Relaxed structures: F-43m AlP(110) on P63/mmc YSF(0001)

4 cells of AlP(110) on 6 of YSF(0001), with [1-10] along [1-210]; the film is strained by +4.2% and −4.3% in the plane and +0.5% along its normal. The learned potential PET-MAD placed the film on the substrate, for up to three pairs of terminations. DFT then relaxed up to 6 Å on each side of the interface, with the rest of the substrate held and the rest of the film rigid, and the same atoms of each slab alone.

The interface (40 Al, 36 F, 40 P, 36 S and 36 Y atoms), relaxed in r2SCAN+rVV10:
188
Lattice="2.0133 3.4872 0 -18.1198 10.4615 0 0 0 60.48" pbc="T T F"
F -4.237 2.468 7.797
F -10.277 5.955 7.797
F -16.317 9.443 7.797
F -0.243 0.143 7.869
F -6.283 3.63 7.869
F -12.323 7.117 7.869
Y -4.265 4.778 8.171
Y -10.305 8.265 8.171
Y -16.345 11.752 8.171
S 0.027 4.632 10.74
S -4.038 4.656 10.681
S -10.078 8.143 10.681
S -6.013 8.119 10.74
S -16.118 11.631 10.681
S -12.053 11.606 10.74
Y -1.958 3.451 12.114
Y -7.998 6.939 12.114
Y -14.038 10.426 12.114
Y 1.96 3.517 12.197
Y -4.08 7.004 12.197
Y -10.12 10.492 12.197
S -4.027 2.325 13.6
S 0 2.325 13.6
S -10.067 5.812 13.6
S -6.04 5.812 13.6
S -16.107 9.299 13.6
S -12.08 9.299 13.6
F 0 0 16.334
F -2.013 1.162 16.334
Y -4.027 2.325 16.334
Y 0 2.325 16.334
F -6.04 3.487 16.334
F -2.013 3.487 16.334
F -8.053 4.65 16.334
F -4.027 4.65 16.334
Y -10.067 5.812 16.334
Y -6.04 5.812 16.334
F -12.08 6.974 16.334
F -8.053 6.974 16.334
F -14.093 8.137 16.334
F -10.067 8.137 16.334
Y -16.107 9.299 16.334
Y -12.08 9.299 16.334
F -14.093 10.462 16.334
F -16.106 11.624 16.334
S -4.027 2.325 19.069
S 0 2.325 19.069
S -10.067 5.812 19.069
S -6.04 5.812 19.069
S -16.107 9.299 19.069
S -12.08 9.299 19.069
Y 0 0 20.511
Y -6.04 3.487 20.511
Y -2.013 3.487 20.511
Y -12.08 6.974 20.511
Y -8.053 6.974 20.511
Y -14.093 10.462 20.511
S -2.013 1.162 21.954
S -8.053 4.65 21.954
S -4.027 4.65 21.954
S -14.093 8.137 21.954
S -10.067 8.137 21.954
S -16.106 11.624 21.954
F 0 0 24.688
Y -2.013 1.162 24.688
F -4.027 2.325 24.688
F 0 2.325 24.688
F -6.04 3.487 24.688
F -2.013 3.487 24.688
Y -8.053 4.65 24.688
Y -4.027 4.65 24.688
F -10.067 5.812 24.688
F -6.04 5.812 24.688
F -12.08 6.974 24.688
F -8.053 6.974 24.688
Y -14.093 8.137 24.688
Y -10.067 8.137 24.688
F -16.107 9.299 24.688
F -12.08 9.299 24.688
F -14.093 10.462 24.688
Y -16.106 11.624 24.688
S -1.958 1.143 27.396
S -8.008 4.658 27.395
S -4.006 4.747 27.415
S -11.97 11.505 27.427
S -16.148 11.631 27.414
S -10.138 8.164 27.539
Y -2.016 3.5 28.764
Y -8.045 6.984 28.77
Y -14.097 10.395 28.754
Y -5.961 3.572 28.904
Y -16.094 13.932 28.888
Y -10.058 10.437 29.121
S -14.104 12.694 30.16
S -1.945 5.768 30.265
S -5.976 5.967 30.268
S -0.045 2.382 30.382
S -7.92 9.175 30.451
S -12.197 9.374 30.523
Y -0.308 4.675 32.224
F -14.568 10.453 32.255
F -2.049 3.325 32.44
Y -7.037 7.28 32.433
Y -12.833 11.761 32.39
F -7.422 5.153 32.583
F -0.3 1.449 33.415
F -8.873 6.978 33.605
F -13.217 9.119 33.798
P -9.928 9.718 34.803
P -5.41 6.767 34.867
P -14.123 12.152 34.888
P -0.733 4.324 34.998
Al -9.899 7.381 35.027
Al -0.655 1.934 35.09
Al -14.05 9.779 35.233
Al -5.502 4.51 35.427
Al -15.296 12.783 36.833
P 0.69 1.222 36.874
Al -1.844 4.895 36.941
P -8.585 6.46 36.851
Al -6.488 7.553 36.901
Al -10.789 10.197 36.91
P -3.979 3.785 36.991
P -12.884 9.082 37.094
Al -0.511 1.854 38.846
P -5.25 6.894 38.845
P -0.654 4.251 38.879
Al -5.142 4.505 38.936
Al -9.618 7.112 38.896
P -9.698 9.491 38.906
Al -14.143 9.766 38.928
P -14.252 12.151 38.876
P 0.603 1.214 40.842
P -3.927 3.83 40.842
Al -1.813 4.933 40.842
P -8.457 6.445 40.842
Al -6.343 7.548 40.842
P -12.987 9.06 40.842
Al -10.873 10.164 40.842
Al -15.403 12.779 40.842
Al -0.555 1.882 42.784
P -0.655 4.266 42.784
Al -5.085 4.497 42.784
P -5.185 6.881 42.784
Al -9.615 7.113 42.784
P -9.715 9.496 42.784
Al -14.145 9.728 42.784
P -14.245 12.112 42.784
P 0.603 1.214 44.726
P -3.927 3.83 44.726
Al -1.813 4.933 44.726
P -8.457 6.445 44.726
Al -6.343 7.548 44.726
P -12.987 9.06 44.726
Al -10.873 10.164 44.726
Al -15.403 12.779 44.726
Al -0.555 1.882 46.668
P -0.655 4.266 46.668
Al -5.085 4.497 46.668
P -5.185 6.881 46.668
Al -9.615 7.113 46.668
P -9.715 9.496 46.668
Al -14.145 9.728 46.668
P -14.245 12.112 46.668
P 0.58 1.23 48.634
P -3.95 3.846 48.634
Al -1.825 4.943 48.593
P -8.48 6.461 48.634
Al -6.355 7.558 48.593
P -13.01 9.076 48.634
Al -10.885 10.174 48.593
Al -15.415 12.789 48.593
Al -0.552 1.884 50.642
P -0.657 4.27 50.551
Al -5.082 4.499 50.642
P -5.187 6.885 50.551
Al -9.612 7.115 50.642
P -9.717 9.501 50.551
Al -14.142 9.73 50.642
P -14.247 12.116 50.551
Al -2.158 5.134 52.107
Al -6.688 7.75 52.107
Al -11.218 10.365 52.107
Al -15.748 12.98 52.107
P 0.462 1.296 52.688
P -4.068 3.912 52.688
P -8.598 6.527 52.688
P -13.128 9.143 52.688

The strained slab of F-43m AlP(110) alone (40 Al and 40 P atoms), relaxed in r2SCAN+rVV10:
80
Lattice="2.0133 3.4872 0 -18.1198 10.4615 0 0 0 32" pbc="T T F"
P -0.769 4.343 7.067
P -5.301 6.96 7.067
P -9.832 9.576 7.067
P -14.362 12.192 7.066
Al -0.874 2.077 7.65
Al -5.405 4.695 7.646
Al -9.934 7.311 7.648
Al -14.465 9.927 7.649
Al -1.786 4.931 9.114
Al -6.316 7.546 9.116
Al -10.846 10.164 9.115
Al -15.375 12.78 9.115
P 0.627 1.216 9.209
P -3.905 3.83 9.204
P -8.434 6.444 9.206
P -12.965 9.064 9.207
P -0.654 4.275 11.122
P -5.184 6.891 11.123
P -9.713 9.509 11.12
P -14.244 12.122 11.123
Al -0.542 1.885 11.164
Al -5.071 4.502 11.161
Al -9.6 7.118 11.162
Al -14.132 9.734 11.164
P 0.628 1.211 13.088
P -3.902 3.826 13.088
Al -1.788 4.93 13.088
P -8.432 6.441 13.088
Al -6.318 7.545 13.088
P -12.962 9.057 13.088
Al -10.848 10.16 13.088
Al -15.378 12.776 13.088
Al -0.53 1.878 15.03
P -0.631 4.262 15.03
Al -5.06 4.494 15.03
P -5.161 6.877 15.03
Al -9.59 7.109 15.03
P -9.691 9.493 15.03
Al -14.12 9.724 15.03
P -14.22 12.108 15.03
P 0.628 1.211 16.973
P -3.902 3.826 16.973
Al -1.788 4.93 16.972
P -8.432 6.441 16.973
Al -6.318 7.545 16.972
P -12.962 9.057 16.973
Al -10.848 10.16 16.972
Al -15.378 12.776 16.972
Al -0.53 1.878 18.914
P -0.631 4.262 18.915
Al -5.06 4.494 18.914
P -5.161 6.877 18.915
Al -9.59 7.109 18.914
P -9.691 9.493 18.915
Al -14.12 9.724 18.914
P -14.22 12.108 18.915
Al -1.8 4.939 20.84
Al -6.33 7.555 20.84
Al -10.86 10.17 20.84
Al -15.39 12.786 20.84
P 0.604 1.227 20.88
P -3.926 3.842 20.88
P -8.456 6.458 20.88
P -12.986 9.073 20.88
P -0.633 4.266 22.797
P -5.163 6.882 22.797
P -9.693 9.497 22.797
P -14.223 12.112 22.797
Al -0.527 1.88 22.888
Al -5.057 4.496 22.888
Al -9.587 7.111 22.888
Al -14.117 9.726 22.888
Al -2.133 5.131 24.354
Al -6.663 7.746 24.354
Al -11.193 10.361 24.354
Al -15.723 12.977 24.354
P 0.487 1.293 24.934
P -4.043 3.908 24.934
P -8.573 6.524 24.934
P -13.103 9.139 24.934
